Relaxed structures: I41/a BaMoO4(101) on P42/mnm GeO2(100)

2 cells of BaMoO4(101) on 6 of GeO2(100), with [010] along [001]; the film is strained by +2.9% and −4.4% in the plane and +0.6% along its normal. The learned potential PET-MAD placed the film on the substrate, for up to three pairs of terminations. DFT then relaxed up to 6 Å on each side of the interface, with the rest of the substrate held and the rest of the film rigid, and the same atoms of each slab alone.

The interface (16 Ba, 48 Ge, 16 Mo and 160 O atoms), relaxed in r2SCAN+rVV10:
240
Lattice="5.7505 0 0 0 13.1987 0 0 0 53.76" pbc="T T F"
O 2.874 1.603 7.346
O 5.75 1.603 7.346
O 2.874 6.002 7.346
O 5.75 6.002 7.346
O 2.874 10.402 7.346
O 5.75 10.402 7.346
Ge 1.437 2.125 8.319
Ge 4.312 2.125 8.319
Ge 1.437 6.524 8.319
Ge 4.312 6.524 8.319
Ge 1.437 10.924 8.319
Ge 4.312 10.924 8.319
O 0 3.203 9.089
O 2.875 3.203 9.089
O 0 7.603 9.089
O 2.875 7.603 9.089
O 0 12.002 9.089
O 2.875 12.002 9.089
O 1.438 0.923 9.703
O 4.313 0.923 9.703
O 1.438 5.323 9.703
O 4.313 5.323 9.703
O 1.438 9.722 9.703
O 4.313 9.722 9.703
Ge 0 0.002 10.517
Ge 2.875 0.002 10.517
Ge 0 4.402 10.517
Ge 2.875 4.402 10.517
Ge 0 8.802 10.517
Ge 2.875 8.802 10.517
O 1.438 3.545 11.361
O 4.313 3.545 11.361
O 1.438 7.944 11.361
O 4.313 7.944 11.361
O 1.438 12.344 11.361
O 4.313 12.344 11.361
O 0 1.345 11.869
O 2.875 1.345 11.869
O 0 5.744 11.869
O 2.875 5.744 11.869
O 0 10.144 11.869
O 2.875 10.144 11.869
Ge 1.438 2.2 12.72
Ge 4.313 2.2 12.72
Ge 1.438 6.599 12.72
Ge 4.313 6.599 12.72
Ge 1.438 10.999 12.72
Ge 4.313 10.999 12.72
O 0 3.055 13.576
O 2.875 3.055 13.576
O 0 7.455 13.576
O 2.875 7.455 13.576
O 0 11.855 13.576
O 2.875 11.855 13.576
O 1.438 0.856 14.064
O 4.313 0.856 14.064
O 1.438 5.255 14.064
O 4.313 5.255 14.064
O 1.438 9.655 14.064
O 4.313 9.655 14.064
Ge 0 0 14.92
Ge 2.875 0 14.92
Ge 0 4.4 14.92
Ge 2.875 4.4 14.92
Ge 0 8.799 14.92
Ge 2.875 8.799 14.92
O 1.438 3.544 15.775
O 4.313 3.544 15.775
O 1.438 7.943 15.775
O 4.313 7.943 15.775
O 1.438 12.343 15.775
O 4.313 12.343 15.775
O 0 1.344 16.264
O 2.875 1.344 16.264
O 0 5.744 16.264
O 2.875 5.744 16.264
O 0 10.143 16.264
O 2.875 10.143 16.264
Ge 1.438 2.2 17.119
Ge 4.313 2.2 17.119
Ge 1.438 6.599 17.119
Ge 4.313 6.599 17.119
Ge 1.438 10.999 17.119
Ge 4.313 10.999 17.119
O 0 3.055 17.975
O 2.875 3.055 17.975
O 0 7.455 17.975
O 2.875 7.455 17.975
O 0 11.855 17.975
O 2.875 11.855 17.975
O 1.438 0.856 18.463
O 4.313 0.856 18.463
O 1.438 5.255 18.463
O 4.313 5.255 18.463
O 1.438 9.655 18.463
O 4.313 9.655 18.463
Ge 0 0 19.319
Ge 2.875 0 19.319
Ge 0 4.4 19.319
Ge 2.875 4.4 19.319
Ge 0 8.799 19.319
Ge 2.875 8.799 19.319
O 1.437 3.549 20.158
O 4.315 3.545 20.151
O 1.438 7.947 20.175
O 4.313 7.945 20.173
O 1.44 12.34 20.181
O 4.313 12.341 20.183
O 2.873 1.351 20.649
O 0 1.35 20.652
O 0.003 5.743 20.682
O 2.873 5.739 20.681
O 0.002 10.142 20.69
O 2.878 10.143 20.694
Ge 1.437 2.213 21.497
Ge 4.312 2.213 21.491
Ge 1.439 6.595 21.538
Ge 4.313 6.593 21.535
Ge 1.442 10.997 21.533
Ge 4.316 10.997 21.536
O 2.877 3.126 22.3
O 5.746 3.124 22.308
O 0 7.521 22.349
O 2.876 7.528 22.335
O 0.007 11.91 22.353
O 2.88 11.909 22.377
O 1.445 0.996 22.901
O 4.311 1.004 22.896
O 1.44 5.402 22.981
O 4.308 5.394 22.96
O 1.437 9.797 22.976
O 4.326 9.793 22.978
Ge 0.004 4.29 23.737
Ge 2.873 4.279 23.723
Ge 2.876 8.731 23.712
Ge 0.014 13.168 23.669
Ge 2.889 13.153 23.733
Ge 0.002 8.692 23.758
O 1.441 3.67 24.627
O 4.309 3.748 24.675
O 1.457 8.153 24.695
O 4.295 8.155 24.699
O 1.433 12.693 24.72
O 4.352 12.697 24.706
O 1.045 5.281 27.156
Ba 2.868 7.195 27.347
Ba 0.031 0.544 27.431
O 4.077 11.738 27.362
O 5.165 3.004 27.63
O 2.237 9.615 27.676
O 2.268 1.933 28.143
O 5.077 8.571 28.166
Mo 0.015 4.483 28.357
Mo 2.924 11.027 28.473
O 4.359 5.54 28.673
O 1.586 12.181 28.75
O 4.242 0.446 29.548
O 1.339 7.053 29.491
Mo 2.923 1.635 29.739
Mo 0.035 8.248 29.734
O 0.837 4.109 29.892
O 3.703 10.621 30.023
O 3.683 3.056 30.479
O 0.814 9.659 30.476
O 1.601 1.098 30.801
O 4.499 7.671 30.815
Ba 2.91 5.505 31.039
Ba 0.047 12.094 31.069
Ba 0.016 2.76 32.302
Ba 2.891 9.36 32.302
O 4.208 0.576 32.53
O 1.333 7.176 32.53
O 5.02 5.243 32.823
O 2.145 11.842 32.823
O 2.17 4.199 33.282
O 5.045 10.798 33.282
Mo 2.91 0.026 33.61
Mo 0.035 6.625 33.61
O 1.587 1.18 33.855
O 4.463 7.78 33.855
O 4.207 2.664 34.617
O 1.332 9.263 34.617
Mo 2.881 3.813 34.864
Mo 0.005 10.412 34.864
O 0.743 6.242 35.193
O 3.618 12.841 35.193
O 3.638 5.197 35.655
O 0.763 11.796 35.655
O 1.585 3.26 35.946
O 4.46 9.859 35.946
Ba 0.023 1.081 36.167
Ba 2.898 7.68 36.167
Ba 0.016 4.922 37.445
Ba 2.891 11.522 37.445
O 4.208 2.738 37.673
O 1.333 9.338 37.673
O 2.145 0.805 37.965
O 5.02 7.405 37.965
O 2.17 6.361 38.425
O 5.045 12.96 38.425
Mo 2.91 2.188 38.752
Mo 0.035 8.787 38.752
O 1.587 3.342 38.998
O 4.463 9.942 38.998
O 4.207 4.826 39.759
O 1.332 11.425 39.759
Mo 2.881 5.975 40.006
Mo 0.005 12.575 40.006
O 3.618 1.805 40.336
O 0.743 8.404 40.336
O 0.763 0.76 40.798
O 3.638 7.359 40.798
O 1.585 5.422 41.088
O 4.46 12.021 41.088
Ba 0.023 3.243 41.309
Ba 2.898 9.842 41.309
Ba 2.88 0.513 42.571
Ba 0.004 7.112 42.571
O 4.189 4.921 42.819
O 1.314 11.52 42.819
O 2.114 2.958 43.143
O 4.989 9.558 43.143
O 4.969 1.943 43.658
O 2.093 8.542 43.658
Mo 2.882 4.37 43.891
Mo 0.007 10.969 43.891
O 1.57 5.563 44.108
O 4.446 12.162 44.108
O 1.379 0.443 44.929
O 4.255 7.042 44.929
Mo 0.008 1.56 45.208
Mo 2.883 8.159 45.208
O 3.57 4.066 45.471
O 0.694 10.666 45.471
O 0.657 3.006 45.961
O 3.532 9.606 45.961
Ba 0.042 5.442 46.236
Ba 2.917 12.041 46.236
O 4.654 0.815 46.354
O 1.779 7.414 46.354

The strained slab of I41/a BaMoO4(101) alone (16 Ba, 16 Mo and 64 O atoms), relaxed in r2SCAN+rVV10:
96
Lattice="5.7505 0 0 0 13.1987 0 0 0 33.6" pbc="T T F"
O 1.156 5.223 7.251
O 4.032 11.822 7.252
Ba 0.034 0.581 7.399
Ba 2.909 7.18 7.4
O 5.171 3.018 7.656
O 2.295 9.617 7.657
O 2.263 1.956 8.142
O 5.138 8.556 8.143
Mo 0.066 4.468 8.409
Mo 2.941 11.067 8.409
O 4.438 5.573 8.697
O 1.563 12.173 8.697
O 4.253 0.457 9.512
O 1.378 7.056 9.512
Mo 2.942 1.652 9.726
Mo 0.067 8.251 9.726
O 0.86 4.08 9.955
O 3.735 10.68 9.956
O 3.71 3.067 10.468
O 0.835 9.667 10.468
O 1.634 1.096 10.794
O 4.51 7.695 10.795
Ba 2.945 5.511 11.047
Ba 0.07 12.11 11.047
Ba 0.049 2.78 12.296
Ba 2.924 9.38 12.296
O 4.242 0.597 12.524
O 1.367 7.196 12.524
O 5.053 5.263 12.817
O 2.178 11.862 12.817
O 2.203 4.219 13.276
O 5.078 10.818 13.276
Mo 2.943 0.046 13.604
Mo 0.068 6.646 13.604
O 1.621 1.201 13.85
O 4.496 7.8 13.85
O 4.241 2.684 14.611
O 1.365 9.283 14.611
Mo 2.914 3.833 14.858
Mo 0.038 10.433 14.858
O 0.776 6.262 15.187
O 3.651 12.862 15.187
O 3.671 5.217 15.649
O 0.796 11.817 15.649
O 1.619 3.28 15.94
O 4.494 9.88 15.94
Ba 0.056 1.101 16.161
Ba 2.931 7.701 16.161
Ba 0.049 4.943 17.439
Ba 2.924 11.542 17.439
O 4.242 2.759 17.667
O 1.367 9.358 17.667
O 2.178 0.826 17.959
O 5.053 7.425 17.959
O 2.203 6.381 18.419
O 5.078 12.98 18.419
Mo 2.943 2.208 18.747
Mo 0.068 8.808 18.747
O 1.621 3.363 18.992
O 4.496 9.962 18.992
O 4.241 4.846 19.753
O 1.365 11.445 19.753
Mo 2.914 5.996 20
Mo 0.038 12.595 20
O 3.651 1.825 20.33
O 0.776 8.424 20.33
O 0.796 0.78 20.792
O 3.671 7.379 20.792
O 1.619 5.442 21.082
O 4.494 12.042 21.082
Ba 0.056 3.264 21.304
Ba 2.931 9.863 21.304
Ba 2.913 0.533 22.565
Ba 0.038 7.133 22.565
O 4.222 4.941 22.814
O 1.347 11.54 22.814
O 2.147 2.978 23.138
O 5.022 9.578 23.138
O 5.002 1.963 23.652
O 2.127 8.562 23.652
Mo 2.916 4.39 23.885
Mo 0.041 10.989 23.885
O 1.604 5.583 24.103
O 4.479 12.183 24.103
O 1.413 0.463 24.923
O 4.288 7.063 24.923
Mo 0.041 1.58 25.202
Mo 2.916 8.18 25.202
O 3.603 4.087 25.465
O 0.728 10.686 25.465
O 0.69 3.027 25.955
O 3.565 9.626 25.955
Ba 0.075 5.462 26.23
Ba 2.95 12.061 26.23
O 4.687 0.835 26.348
O 1.812 7.434 26.348
